Relaxed structures from a DFT study of these cases:
- atomic C on the Si-terminated IrSi(011) surface; axes b < a < c, 1.3 C atoms/nm²
- subsurface interstitial C under the Si-terminated IrSi(011) surface; axes b < a < c, 1.3 C atoms/nm²
- inward diffusion of C at the Si-terminated IrSi(011) surface; axes b < a < c, 1.3 C atoms/nm²
- outward diffusion of C at the Si-terminated IrSi(011) surface; axes b < a < c, 1.3 C atoms/nm²
- the transition state for diffusion of C into the Si-terminated IrSi(011) surface; axes b < a < c, 1.3 C atoms/nm²

They can include metastable forms, forms that only their symmetry keeps from distorting, and reference structures, such as a clean host or a free molecule. Many lattices were held, and may come from another functional. Learned potentials proposed many of the starting structures, and made any amorphous part.

A slab (1 C, 32 Ir and 32 Si atoms), relaxed in rev-vdW-DF2 with the first 20 atoms held:
65
Lattice="9.0045 0 0 -2.1388 8.7468 0 0 0 24.1" pbc="T T F"
Si 1.628 0.965 5.5
Si 7.384 2.563 5.5
Si 5.061 5.339 5.5
Si 1.812 6.936 5.5
Ir 3.87 0.513 6.288
Ir 8.356 0.492 6.288
Ir 2.784 4.865 6.288
Ir 7.303 4.887 6.288
Ir 0.675 2.987 6.55
Ir 5.194 3.008 6.55
Ir -0.377 7.381 6.55
Ir 4.108 7.36 6.55
Si 6.166 0.937 7.338
Si 2.918 2.535 7.338
Si 0.594 5.311 7.338
Si 6.351 6.908 7.338
Si 2.835 0.018 8.418
Si 8.591 1.615 8.418
Si 6.268 4.391 8.418
Si 3.02 5.989 8.418
Ir 3.979 3.914 9.146
Ir -1.581 8.283 9.228
Ir 2.936 8.306 9.234
Ir -0.531 3.936 9.281
Ir 1.88 2.021 9.446
Ir 6.356 2.085 9.448
Ir 0.849 6.42 9.45
Ir 5.277 6.44 9.405
Si 7.39 0.066 10.3
Si 4.125 1.549 10.341
Si 1.786 4.329 10.29
Si -1.354 5.977 10.378
C 5.577 5.92 11.277
Si 0.98 0.443 11.402
Si 7.644 3.204 11.414
Si 4.228 4.521 11.4
Si 2.075 7.658 11.384
Ir 0.868 2.758 12.22
Ir 4.255 7.124 12.3
Ir -0.151 7.151 12.321
Ir 5.447 2.738 12.391
Ir 7.8 0.838 12.498
Ir 3.279 0.916 12.498
Ir 2.245 5.241 12.461
Ir 6.783 5.23 12.664
Si 5.503 0.437 13.326
Si 0.059 4.791 13.284
Si 3.139 3.179 13.399
Si 6.67 7.634 13.399
Si -0.023 2.176 14.427
Si 5.715 3.859 14.536
Si 3.391 6.554 14.507
Si 0.197 8.251 14.494
Ir 6.687 1.708 15.124
Ir 1.12 6.072 15.139
Ir 5.7 6.202 15.211
Ir 2.265 1.797 15.264
Ir -1.038 4.266 15.29
Ir 2.43 8.612 15.419
Ir 3.538 4.306 15.452
Ir -2.018 8.703 15.47
Si 4.52 2.203 16.034
Si 1.216 3.802 15.985
Si -1.042 6.599 16.002
Si 4.687 8.194 16.005

A slab (1 C, 32 Ir and 32 Si atoms), relaxed in rev-vdW-DF2 with the first 20 atoms held:
65
Lattice="9.0045 0 0 -2.1388 8.7468 0 0 0 24.1" pbc="T T F"
Si 1.628 0.965 5.5
Si 7.384 2.563 5.5
Si 5.061 5.339 5.5
Si 1.812 6.936 5.5
Ir 3.87 0.513 6.288
Ir 8.356 0.492 6.288
Ir 2.784 4.865 6.288
Ir 7.303 4.887 6.288
Ir 0.675 2.987 6.55
Ir 5.194 3.008 6.55
Ir -0.377 7.381 6.55
Ir 4.108 7.36 6.55
Si 6.166 0.937 7.338
Si 2.918 2.535 7.338
Si 0.594 5.311 7.338
Si 6.351 6.908 7.338
Si 2.835 0.018 8.418
Si 8.591 1.615 8.418
Si 6.268 4.391 8.418
Si 3.02 5.989 8.418
Ir 3.95 3.91 9.034
Ir -1.569 8.307 9.245
Ir 2.95 8.294 9.227
Ir -0.513 3.918 9.26
Ir 5.338 6.404 9.445
Ir 1.907 2.032 9.487
Ir 6.383 2.061 9.49
Ir 0.835 6.415 9.47
Si 4.138 1.541 10.337
Si 1.817 4.349 10.342
Si -1.41 5.968 10.383
Si 5.269 8.744 10.355
Si 5.14 4.351 10.954
Si 0.995 0.495 11.428
Si 7.776 3.219 11.443
Si 2.056 7.733 11.37
C 3.954 5.397 11.772
Ir -0.135 7.191 12.329
Ir 4.3 7.228 12.308
Ir 0.965 2.804 12.354
Ir 7.842 0.883 12.537
Ir 3.33 0.96 12.49
Ir 5.564 2.703 12.49
Ir 2.199 5.371 12.541
Ir 6.78 5.283 12.562
Si 3.27 3.273 13.33
Si -0.045 4.823 13.346
Si 5.517 0.445 13.393
Si 6.675 7.615 13.362
Si -0.064 2.218 14.5
Si 0.189 8.287 14.485
Si 5.767 3.925 14.559
Si 3.403 6.637 14.576
Ir 2.273 1.86 15.143
Ir 6.673 1.744 15.186
Ir 1.118 6.119 15.158
Ir 5.709 6.237 15.218
Ir -1.009 4.29 15.43
Ir 3.545 4.362 15.421
Ir -2.023 8.728 15.444
Ir 2.404 8.656 15.469
Si 4.496 2.261 16.021
Si 1.251 3.842 15.99
Si -1.036 6.646 16.023
Si 4.694 8.24 16.054
